Relaxed structures from a DFT study of these cases:
- an O vacancy near the interface of amorphous Al2O3 on amorphous In3GaZn2O8
- an O vacancy with added 2 H near the interface of amorphous Al2O3 on amorphous In3GaZn2O8

They can include metastable forms and reference structures, such as a clean host or a free molecule. Learned potentials proposed many of the starting structures, and made any amorphous part.

A periodic cell (Al52Ga10H2In30O157Zn20, charge +2), relaxed in r2SCAN:
271
Lattice="11 0 0 0 11 0 0 0 26.1985" pbc="T T T"
O 0.347 10.107 0.204
In 8.286 3.481 0.333
O 7.523 9.437 0.265
In 2.53 3.768 0.615
O 5.561 7.096 0.6
Zn 6.886 0.19 0.845
Zn 3.538 0.381 0.774
O 9.241 5.172 0.988
Ga 5.732 5.216 1.06
In 3.493 7.449 1.101
In 9.389 9.14 1.125
O 5.957 3.168 1.175
O 1.347 7.757 1.183
O 3.851 5.209 1.428
In 0.097 6.057 1.421
Zn 0.037 2.495 1.583
O 9.174 2.254 1.73
O 3.275 9.704 1.729
O 3.292 2.075 1.909
Zn 1.336 9.737 1.95
O 1.025 4.031 2.278
O 9.43 7.497 2.436
O 5.846 0.114 2.483
O 0.855 0.842 2.55
O 8.842 10.554 2.596
Zn 8.453 5.723 2.676
In 5.314 2.131 2.836
O 6.523 5.625 2.778
O 3.994 7.29 3.161
Ga 2.333 1.574 3.447
Zn 4.135 5.211 3.411
Ga 10.329 0.162 3.494
Zn 8.871 2.778 3.536
In 4.328 9.521 3.532
O 0.587 6.564 3.643
O 0.227 9.487 3.619
O 7.162 2.007 3.961
O 9.444 4.553 4.03
Ga 10.195 7.77 4.129
In 7.284 10.739 4.178
O 3.599 0.457 4.264
O 4.704 3.557 4.258
In 0.648 4.491 4.327
Zn 2.352 7.168 4.263
O 6.162 8.972 4.27
O 10.037 1.544 4.634
In 6.416 6.925 4.563
O 2.665 5.34 4.834
O 1.773 2.619 4.86
O 8.541 7.177 5.052
O 3.005 8.771 5.182
Zn 1.217 9.511 5.317
O 8.844 10.21 5.612
In 6.367 2.916 5.665
O 6.856 5.027 5.706
O 10.864 8.163 5.908
Zn 4.338 0.555 6.044
O 6.4 0.573 6.039
In 3.207 3.863 6.089
In 8.967 5.088 6.059
O 5.23 7.021 6.332
Zn 1.211 1.581 6.443
O 0.107 4.868 6.353
In 9.129 1.088 6.496
O 4.568 2.409 6.668
O 8.201 3.025 6.816
In 8.879 8.474 6.85
O 1.404 10.676 6.792
Zn 0.431 6.63 7.038
In 3.93 8.367 7.092
Zn 5.877 5.519 7.324
O 10.707 1.715 7.595
O 2.131 2.889 7.666
O 9.4 6.525 7.671
O 4.333 10.399 7.651
O 1.844 7.859 7.828
O 4.214 4.759 8.121
O 7.211 8.869 8.056
In 6.443 10.879 8.059
Ga 0.972 9.572 8.159
O 8.351 0.672 8.475
In 3.974 2.643 8.721
O 10.216 9.314 8.775
In 7.816 2.856 8.919
O 6.9 4.882 8.944
O 5.935 1.837 9.006
In 0.382 3.04 8.956
Zn 8.698 5.688 9.246
O 4.393 8.161 9.297
O 9.573 3.966 9.732
Zn 2.427 7.64 9.729
O 1.83 9.791 9.807
In 3.953 10.249 9.868
In 4.952 5.231 10.038
In 6.621 8.291 9.953
O 3.225 1.217 10.095
In 9.273 0.196 10.259
O 1.857 3.669 10.31
Ga 10.198 8.19 10.272
O 6.056 10.323 10.269
O 0.607 7.054 10.431
O 8.576 7.298 10.421
O 10.82 1.526 10.504
Zn 1.43 0.505 10.68
O 4.607 3.363 10.861
Zn 6.005 1.788 10.994
O 8.004 1.847 10.955
O 3.256 6.319 10.998
O 6.099 6.555 11.143
In 1.391 5.374 11.351
Ga 2.99 2.702 11.563
O 9.973 9.561 11.579
In 9.463 3.075 11.878
O 3.67 9.537 12.023
Zn 7.956 6.425 12.109
In 4.556 7.585 12.161
O 1.989 1.346 12.379
O 8.038 4.56 12.547
O 10.997 4.368 12.557
O 6.285 8.68 12.627
O 5.178 1.297 12.669
Zn 5.498 10.428 12.748
O 2.637 4.14 12.926
O 9.92 1.423 13.308
Ga 9.968 8.859 13.325
O 8.683 7.534 13.538
In 2.391 9.22 13.601
Ga 0.713 1.18 13.666
O 0.618 8.005 13.73
Al 1.114 4.026 13.855
O 3.534 7.244 13.93
O 5.475 3.997 13.955
Zn 3.927 5.152 13.963
Al 7.248 4.246 14.063
Ga 5.69 2.13 14.197
O 7.517 2.534 14.506
O 1.19 10.656 14.524
In 7.144 8.597 14.558
O 6.326 10.53 14.624
O 0.955 2.605 14.794
O 9.404 9.863 14.807
H 9.611 4.76 14.918
O 1.253 5.299 15.018
In 8.945 1.076 15.173
Al 0.743 6.984 15.189
O 7.225 5.607 15.251
O 3.161 9.366 15.569
O 5.093 1.594 15.889
O 4.073 5.753 15.89
Al 8.908 5.87 15.87
Al 3.735 7.662 15.89
O 5.646 7.657 15.895
O 10.162 7.172 15.976
Al 1.824 10.375 16.246
Al 6.013 0.077 16.251
Al 9.727 8.918 16.335
O 2.82 3.483 16.434
H 0.146 4.723 16.37
Al 5.782 5.815 16.385
O 2.026 7.114 16.357
Al 2.464 5.246 16.516
Al 1.138 2.51 16.601
O 8.033 8.485 16.611
O 10.213 1.943 16.683
O 7.694 0.376 16.769
O 1.977 0.997 16.864
O 0.279 9.61 16.931
Al 4.383 2.85 16.983
O 0.28 4.136 17.13
O 5.645 4.133 17.192
O 5.434 9.825 17.349
O 8.732 4.939 17.373
Al 6.501 8.265 17.479
Al 9.548 3.344 17.556
O 6.61 6.367 17.928
O 3.95 7.71 17.889
O 7.856 2.739 17.976
Al 7.15 4.356 18.133
O 2.568 10.127 18.174
O 2.382 5.296 18.307
Al 7.806 1.065 18.395
Al 4.103 9.366 18.403
O 4.121 1.939 18.456
Al 2.451 1.018 18.714
O 1.296 2.525 18.694
Al 0.799 9.536 18.678
Al 2.684 6.926 18.872
Al 1.087 4.332 19.126
O 6.37 0.472 19.22
O 1.28 7.913 19.166
O 6.772 8.514 19.238
O 10.03 3.372 19.303
O 10.118 9.024 19.286
O 9.269 0.751 19.36
O 0.786 0.162 19.526
O 10.953 5.642 19.494
Al 10.802 1.762 19.567
Al 7.16 6.773 19.672
O 7.432 4.705 19.868
Al 10.62 7.361 19.922
Al 4.984 1.468 19.978
O 8.869 6.752 20.018
Al 9.35 4.969 20.059
O 4.486 9.316 20.177
Al 9.416 10.247 20.302
O 3.279 0.796 20.408
Al 6.324 9.921 20.364
O 3.401 6.711 20.479
O 1.851 4.221 20.84
O 5.838 2.788 20.934
O 5.883 6.355 20.851
O 7.92 10.149 21.13
O 0.423 1.857 21.26
Al 6.052 4.605 21.312
Al 4.771 7.707 21.291
O 5.489 0.318 21.447
Al 0.924 0.143 21.48
O 2.014 9.756 21.544
Al 3.729 10.403 21.539
Al 2.912 5.45 21.596
O 0.085 7.375 21.639
O 10.38 10.361 21.746
O 9.711 4.642 21.757
O 6.125 8.721 21.971
Al 1.363 3.044 22.085
O 4.319 4.533 22.185
Al 6.387 1.661 22.276
Al 1.647 8.105 22.399
Al 0.095 5.728 22.58
O 3.587 8.236 22.569
O 8.082 2.117 22.689
Al 7.516 9.459 22.707
O 7.107 4.75 22.814
O 1.882 6.268 22.753
Al 8.66 3.842 22.93
O 2.755 2.361 22.977
O 0.658 4.03 23.297
O 0.972 0.386 23.432
O 3.904 10.842 23.352
Al 4.101 3.377 23.522
O 8.969 8.829 23.499
Al 10.433 9.955 23.454
O 5.536 2.338 23.691
O 6.993 10.958 23.652
Al 2.596 0.845 23.902
O 0.718 8.759 23.876
O 10.1 5.917 24.017
O 4.985 6.381 24.038
Al 8.326 1.208 24.247
Al 6.525 5.693 24.233
Al 4.106 7.839 24.203
Al 5.339 10.726 24.4
Al 9.276 7.344 24.506
O 9.773 0.262 24.571
O 9.25 3.453 24.561
O 7.553 7.038 24.835
O 5.359 9.016 24.816
Al 10.95 4.057 24.907
O 3.976 3.378 25.296
O 2.792 8.018 25.347
Al 0.443 0.684 25.375
O 2.267 0.736 25.582
Al 5.646 2.567 25.617
O 6.548 4.532 25.569
O 7.41 1.726 25.672
Al 0.999 8.42 25.652
O 0.322 2.43 25.814
Al 6.54 8.146 25.825
O 5.133 0.726 25.852
O 10.232 7.818 25.896
O 1.025 5.011 25.968

A periodic cell (Al52Ga10H2In30O157Zn20), relaxed in r2SCAN:
271
Lattice="11 0 0 0 11 0 0 0 26.1985" pbc="T T T"
O 7.549 9.474 0.241
O 0.356 10.064 0.193
In 8.218 3.514 0.441
O 5.535 7.149 0.6
In 2.553 3.739 0.658
Zn 6.982 0.25 0.832
Zn 3.618 0.342 0.778
O 9.227 5.183 0.99
Ga 5.724 5.262 1.052
In 3.463 7.45 1.098
In 9.403 9.112 1.1
O 5.971 3.179 1.159
O 1.319 7.724 1.15
O 3.851 5.213 1.414
In 0.098 6.013 1.443
O 9.173 2.235 1.727
Zn 0.044 2.401 1.655
O 3.273 9.674 1.722
O 3.292 2.039 1.9
Zn 1.338 9.726 1.958
O 1.028 3.972 2.277
O 5.864 0.118 2.416
O 9.442 7.481 2.403
O 0.857 0.774 2.588
O 8.854 10.542 2.561
O 6.528 5.627 2.745
Zn 8.459 5.727 2.708
In 5.317 2.118 2.821
O 3.963 7.26 3.149
Zn 4.136 5.203 3.422
Ga 2.347 1.532 3.458
In 4.311 9.476 3.538
Ga 10.305 0.084 3.566
Zn 8.878 2.74 3.555
O 0.576 6.507 3.609
O 0.223 9.424 3.604
O 7.157 1.989 3.942
O 9.442 4.525 4.017
Ga 10.193 7.724 4.114
In 7.272 10.72 4.147
O 3.642 0.433 4.239
O 4.706 3.542 4.228
O 6.168 8.945 4.215
In 0.644 4.439 4.337
Zn 2.33 7.128 4.274
O 10.041 1.526 4.636
In 6.414 6.901 4.567
O 2.646 5.3 4.817
O 1.784 2.582 4.859
O 8.54 7.138 5.009
O 2.978 8.748 5.151
Zn 1.19 9.466 5.326
O 8.893 10.184 5.524
In 6.35 2.901 5.65
O 6.845 5.009 5.694
O 10.863 8.091 5.881
Zn 4.351 0.528 6.039
O 6.424 0.543 6.026
In 3.185 3.87 6.136
In 8.954 5.038 6.064
O 0.095 4.824 6.349
O 5.155 6.953 6.264
Zn 1.206 1.538 6.442
In 9.089 1.05 6.497
O 4.556 2.383 6.646
O 8.177 3.003 6.804
In 8.89 8.45 6.828
O 1.377 10.628 6.793
Zn 0.402 6.576 7.081
In 3.888 8.32 7.068
Zn 5.851 5.508 7.319
O 10.685 1.681 7.559
O 4.326 10.364 7.63
O 2.104 2.845 7.665
O 9.359 6.476 7.655
O 1.815 7.808 7.806
O 7.159 8.825 7.945
O 4.17 4.714 8.091
Ga 0.917 9.504 8.144
In 6.427 10.844 8.063
O 8.321 0.658 8.483
In 3.948 2.587 8.711
O 10.161 9.203 8.716
In 7.761 2.83 8.909
O 5.889 1.772 9.037
In 0.325 2.987 8.951
O 6.833 4.881 8.953
Zn 8.667 5.648 9.247
O 4.356 8.07 9.198
O 9.522 3.93 9.723
Zn 2.385 7.63 9.738
In 6.543 8.139 9.804
O 1.782 9.732 9.785
In 3.903 10.188 9.828
In 4.855 5.241 10.029
O 3.171 1.165 10.061
O 1.808 3.617 10.299
Ga 10.125 8.139 10.263
O 6.03 10.156 10.285
In 9.141 0.161 10.353
O 0.546 7.002 10.355
O 10.747 1.482 10.501
O 8.507 7.223 10.455
Zn 1.355 0.453 10.626
O 4.541 3.351 10.857
O 7.929 1.881 10.977
O 3.21 6.325 11.024
Zn 5.96 1.943 11.053
O 6.008 6.54 11.2
In 1.362 5.356 11.294
Ga 2.921 2.649 11.54
O 9.899 9.438 11.632
In 9.404 3.089 11.87
O 3.688 9.446 11.954
Zn 7.819 6.399 12.138
O 2.006 1.216 12.343
In 4.51 7.475 12.34
Zn 5.597 10.317 12.33
O 10.921 4.42 12.499
O 5.242 1.137 12.646
O 7.93 4.525 12.595
O 6.291 8.605 12.802
O 2.578 4.049 12.901
O 9.933 1.419 13.289
Ga 9.975 8.766 13.359
Ga 0.722 1.197 13.615
In 2.459 9.37 13.639
Al 1.022 4.106 13.803
O 8.672 7.343 13.762
O 0.652 8.076 13.759
O 5.432 3.638 14.047
Al 7.131 4.093 14.085
O 3.419 7.498 14.052
Ga 5.847 1.725 14.263
Zn 3.777 4.465 14.364
O 7.597 2.439 14.52
In 7.127 8.783 14.648
O 1.205 10.741 14.591
O 0.987 2.653 14.703
H 9.665 4.81 14.754
O 9.375 9.836 14.79
O 6.441 10.762 14.759
O 1.348 5.391 14.889
In 9.04 1.079 15.191
O 7.182 5.505 15.227
Al 8.91 6.142 15.211
Al 0.815 7.032 15.188
O 3.142 9.433 15.714
O 4.03 5.776 15.877
O 10.194 7.245 15.928
Al 3.684 7.674 15.898
O 5.66 7.681 15.932
O 5.197 1.586 16.055
O 2.947 3.52 16.272
Al 1.828 10.476 16.3
Al 5.754 5.85 16.353
Al 9.754 8.962 16.353
Al 6.165 0.15 16.465
Al 1.19 2.598 16.479
O 1.98 7.106 16.483
O 10.337 2.048 16.622
Al 2.269 5.225 16.572
O 8.046 8.556 16.643
O 7.879 0.424 16.877
O 2.006 1.109 16.911
Al 4.463 2.904 17
O 0.274 9.705 16.975
O 0.57 4.209 17.142
O 5.695 4.196 17.212
O 8.945 5.169 17.265
Al 9.816 3.529 17.437
O 5.5 9.843 17.418
Al 6.517 8.262 17.504
H 9.512 5.857 17.659
O 8.05 2.949 17.807
O 6.686 6.378 17.924
O 3.975 7.747 17.909
Al 7.233 4.498 18.072
O 2.576 10.232 18.235
Al 7.926 1.298 18.401
O 2.504 5.291 18.373
Al 4.091 9.412 18.376
O 4.141 2.081 18.508
Al 0.824 9.611 18.715
Al 2.503 1.129 18.755
O 1.396 2.555 18.893
Al 2.699 6.955 18.861
Al 1.091 4.37 19.046
O 6.437 0.657 19.136
O 10.129 3.478 19.24
O 1.317 7.987 19.189
O 10.936 5.748 19.34
O 6.797 8.528 19.256
O 10.132 9.087 19.301
O 9.313 0.912 19.421
O 0.762 0.199 19.606
Al 10.87 1.86 19.623
Al 7.196 6.806 19.702
O 7.518 4.761 19.826
Al 10.653 7.432 19.922
Al 5.042 1.573 19.99
Al 9.405 5.013 20.059
O 8.904 6.804 20.057
O 4.514 9.384 20.152
Al 6.353 9.999 20.303
Al 9.467 10.361 20.289
O 3.324 0.878 20.428
O 3.401 6.786 20.503
O 5.898 6.382 20.849
O 1.76 4.363 20.901
O 5.91 2.855 20.973
O 7.945 10.225 21.069
O 0.406 1.907 21.344
Al 6.076 4.645 21.348
Al 4.794 7.77 21.273
O 5.555 0.386 21.377
Al 0.931 0.19 21.523
Al 3.766 10.479 21.505
Al 2.908 5.527 21.621
O 0.139 7.387 21.626
O 2.048 9.816 21.557
O 9.841 4.624 21.694
O 10.383 10.402 21.772
O 6.149 8.783 21.946
Al 1.348 3.125 22.106
O 4.319 4.581 22.182
Al 6.491 1.682 22.325
Al 1.678 8.157 22.399
Al 0.114 5.755 22.59
O 3.611 8.277 22.569
O 8.149 2.299 22.707
Al 7.518 9.579 22.662
O 7.155 4.869 22.827
O 1.891 6.318 22.829
O 2.746 2.426 22.995
Al 8.784 4.097 23.017
O 3.962 10.919 23.301
O 0.644 4.065 23.376
O 1.015 0.411 23.453
Al 4.112 3.425 23.522
O 8.931 8.892 23.484
Al 10.403 9.983 23.467
O 6.984 0.084 23.556
O 5.561 2.414 23.683
O 9.788 5.887 23.8
Al 2.645 0.882 23.895
O 0.703 8.789 23.858
O 4.954 6.406 24.053
Al 6.507 5.756 24.248
Al 4.108 7.884 24.205
Al 8.55 1.533 24.286
Al 9.199 7.377 24.447
Al 5.386 10.784 24.365
O 9.815 0.325 24.578
O 9.323 3.352 24.617
O 5.356 9.075 24.805
O 7.504 7.105 24.852
Al 0.046 3.849 25.003
O 3.975 3.39 25.299
O 2.781 8.04 25.333
Al 0.526 0.605 25.375
O 2.342 0.646 25.569
Al 5.657 2.583 25.597
O 6.554 4.585 25.57
Al 0.987 8.4 25.63
O 7.441 1.782 25.658
O 5.167 0.763 25.823
O 10.223 7.785 25.808
Al 6.516 8.213 25.842
O 0.428 2.325 25.881
O 1.002 4.96 25.98

A periodic cell (Al52Ga10H2In30O157Zn20, charge +2), relaxed in r2SCAN:
271
Lattice="11 0 0 0 11 0 0 0 26.1985" pbc="T T T"
O 0.343 10.066 0.212
O 7.537 9.464 0.26
In 8.259 3.503 0.398
In 2.551 3.747 0.637
O 5.556 7.141 0.635
Zn 6.926 0.229 0.806
Zn 3.599 0.336 0.765
O 9.218 5.176 1.028
Ga 5.737 5.253 1.058
In 3.478 7.438 1.1
In 9.396 9.108 1.091
O 5.98 3.19 1.172
O 1.328 7.725 1.173
O 3.857 5.205 1.428
In 0.085 6.029 1.414
Zn 0.056 2.433 1.621
O 9.191 2.229 1.728
O 3.277 9.675 1.737
O 3.309 2.036 1.91
Zn 1.34 9.705 1.952
O 1.037 3.989 2.279
O 5.864 0.099 2.449
O 9.432 7.489 2.427
O 0.868 0.788 2.565
O 8.857 10.516 2.59
Zn 8.448 5.723 2.722
In 5.334 2.114 2.809
O 6.513 5.616 2.792
O 3.971 7.253 3.167
Ga 2.357 1.524 3.446
Zn 4.131 5.178 3.417
Ga 10.334 0.108 3.504
Zn 8.882 2.725 3.542
In 4.314 9.47 3.541
O 0.569 6.515 3.637
O 0.235 9.438 3.628
O 7.164 1.971 3.958
O 9.433 4.505 4.039
Ga 10.19 7.737 4.125
In 7.281 10.694 4.144
O 4.695 3.512 4.249
O 3.605 0.402 4.279
In 0.636 4.445 4.324
Zn 2.331 7.115 4.258
O 6.147 8.94 4.283
O 10.027 1.485 4.644
In 6.4 6.889 4.582
O 2.651 5.287 4.84
O 1.764 2.562 4.85
O 8.533 7.116 5.037
O 2.981 8.719 5.18
Zn 1.201 9.464 5.329
O 8.828 10.139 5.598
In 6.351 2.88 5.651
O 6.841 4.982 5.728
O 10.85 8.099 5.914
Zn 4.359 0.512 6.048
O 6.426 0.534 6.046
In 3.175 3.798 6.092
In 8.95 5.025 6.069
O 5.192 6.943 6.322
Zn 1.178 1.504 6.414
O 0.089 4.805 6.352
In 9.067 1.018 6.486
O 4.566 2.368 6.673
O 8.168 2.968 6.827
In 8.87 8.405 6.845
O 1.39 10.604 6.819
Zn 0.407 6.555 7.053
In 3.885 8.289 7.074
Zn 5.827 5.447 7.339
O 10.665 1.649 7.543
O 4.346 10.329 7.643
O 2.105 2.795 7.651
O 9.357 6.447 7.687
O 1.816 7.768 7.818
O 7.175 8.786 8.017
Ga 0.919 9.462 8.144
In 6.442 10.8 8.056
O 4.168 4.698 8.156
O 8.331 0.603 8.5
In 3.938 2.571 8.723
O 10.171 9.202 8.762
In 7.762 2.785 8.914
O 5.894 1.725 9.031
In 0.33 2.909 8.95
O 6.841 4.832 8.983
O 4.355 8.049 9.225
Zn 8.669 5.601 9.274
O 9.524 3.866 9.728
Zn 2.375 7.595 9.748
O 1.817 9.668 9.779
In 3.944 10.152 9.823
In 6.532 8.101 9.851
O 3.197 1.111 10.085
In 4.886 5.178 10.082
In 9.199 0.131 10.316
O 1.83 3.509 10.282
O 0.524 6.944 10.348
Ga 10.113 8.096 10.274
O 6.064 10.125 10.326
O 10.809 1.391 10.476
O 8.491 7.192 10.47
Zn 1.392 0.369 10.629
O 4.555 3.282 10.845
O 7.951 1.804 10.971
Zn 5.969 1.853 11.03
O 3.184 6.275 11.04
In 1.355 5.258 11.223
O 5.978 6.532 11.218
Ga 2.957 2.534 11.561
O 9.811 9.465 11.574
In 9.331 3.087 11.908
O 3.715 9.45 11.931
Zn 7.855 6.454 12.237
In 4.435 7.462 12.34
O 2.027 1.052 12.397
O 10.918 4.36 12.439
Zn 5.63 10.301 12.414
O 7.889 4.544 12.539
O 5.211 1.127 12.637
O 6.186 8.536 12.848
O 2.581 3.903 12.861
O 9.908 1.438 13.266
Ga 9.966 8.823 13.356
O 0.696 8.211 13.499
Ga 0.679 1.203 13.634
In 2.52 9.688 13.572
Al 1.013 4.04 13.745
O 8.698 7.466 13.737
O 5.425 3.666 13.989
O 3.206 7.546 14.007
Al 7.119 4.159 14.067
Ga 5.852 1.774 14.234
Zn 3.725 4.334 14.432
O 7.602 2.486 14.469
Al 1.533 7.101 14.556
In 7.149 8.738 14.647
O 1.137 10.764 14.635
O 0.963 2.647 14.717
H 9.66 4.865 14.696
O 1.458 5.382 14.696
O 6.441 10.743 14.692
O 9.415 9.901 14.794
In 9.025 1.131 15.215
O 7.15 5.592 15.164
Al 8.928 5.965 15.609
O 3.157 9.499 15.633
O 3.999 5.849 15.834
O 5.619 7.737 15.906
O 5.191 1.596 16.003
Al 3.692 7.75 15.971
O 10.179 7.297 16.054
O 2.956 3.564 16.239
Al 5.726 5.887 16.331
O 1.889 7.158 16.285
Al 1.828 10.495 16.326
Al 6.143 0.139 16.403
Al 9.742 9.058 16.375
Al 1.159 2.624 16.524
Al 2.196 5.276 16.529
H 10.994 7.027 16.527
O 10.312 2.097 16.631
O 8.035 8.599 16.621
O 7.848 0.42 16.853
O 2.028 1.142 16.877
Al 4.471 2.922 16.98
O 0.266 9.762 16.995
O 5.697 4.219 17.14
O 0.56 4.295 17.058
O 8.807 5.094 17.183
Al 9.746 3.59 17.425
O 5.475 9.86 17.394
Al 6.519 8.294 17.5
O 7.999 2.894 17.874
O 6.625 6.439 17.888
O 3.884 7.803 17.878
Al 7.253 4.492 18.012
O 2.579 10.255 18.195
O 2.469 5.363 18.315
Al 7.901 1.258 18.414
Al 4.095 9.45 18.406
O 4.154 2.099 18.484
Al 2.502 1.156 18.731
Al 0.817 9.645 18.724
O 1.376 2.594 18.784
Al 2.69 6.979 18.912
Al 1.077 4.413 19.028
O 6.422 0.617 19.159
O 10.14 3.52 19.204
O 1.309 8.017 19.169
O 6.784 8.555 19.253
O 10.13 9.122 19.299
O 9.317 0.908 19.411
O 10.976 5.78 19.401
O 0.794 0.244 19.579
Al 10.859 1.888 19.582
Al 7.19 6.811 19.671
O 7.496 4.811 19.78
Al 10.634 7.46 19.923
Al 5.044 1.587 19.978
Al 9.401 5.065 20.009
O 8.896 6.845 20.047
O 4.506 9.397 20.167
Al 6.351 10.011 20.323
Al 9.452 10.372 20.3
O 3.332 0.9 20.401
O 3.415 6.795 20.51
O 1.814 4.346 20.858
O 5.906 6.413 20.854
O 5.91 2.875 20.956
O 7.941 10.238 21.092
O 0.419 1.935 21.299
Al 6.089 4.67 21.323
Al 4.8 7.784 21.296
O 5.544 0.409 21.399
Al 0.931 0.219 21.506
Al 3.767 10.515 21.507
Al 2.915 5.526 21.619
O 0.125 7.439 21.631
O 2.053 9.845 21.557
O 9.81 4.655 21.666
O 10.39 10.424 21.765
O 6.137 8.812 21.972
Al 1.369 3.137 22.078
O 4.332 4.6 22.192
Al 6.476 1.716 22.305
Al 1.674 8.172 22.398
Al 0.094 5.776 22.559
O 3.6 8.273 22.582
O 8.145 2.283 22.693
Al 7.527 9.578 22.679
O 7.156 4.861 22.82
O 1.874 6.322 22.798
O 2.753 2.434 22.991
Al 8.778 4.066 22.982
O 0.641 4.072 23.335
O 3.956 10.926 23.313
O 1.002 0.438 23.448
Al 4.118 3.434 23.518
O 8.945 8.894 23.492
Al 10.414 9.991 23.456
O 7.01 0.086 23.594
O 5.565 2.417 23.689
O 9.824 5.894 23.817
Al 2.635 0.893 23.895
O 0.715 8.808 23.873
O 4.968 6.416 24.092
Al 6.52 5.749 24.243
Al 4.106 7.888 24.213
Al 8.493 1.464 24.262
Al 9.214 7.375 24.449
Al 5.385 10.788 24.366
O 9.807 0.314 24.584
O 9.317 3.358 24.601
O 5.35 9.081 24.825
O 7.518 7.098 24.859
Al 0.042 3.868 24.959
O 3.98 3.392 25.302
Al 0.509 0.615 25.368
O 2.784 8.032 25.354
O 2.327 0.643 25.57
Al 5.665 2.598 25.598
O 6.562 4.578 25.576
Al 0.992 8.404 25.635
O 7.436 1.779 25.668
O 5.169 0.763 25.839
O 10.234 7.767 25.831
Al 6.514 8.198 25.84
O 0.433 2.345 25.863
O 0.995 4.963 25.972
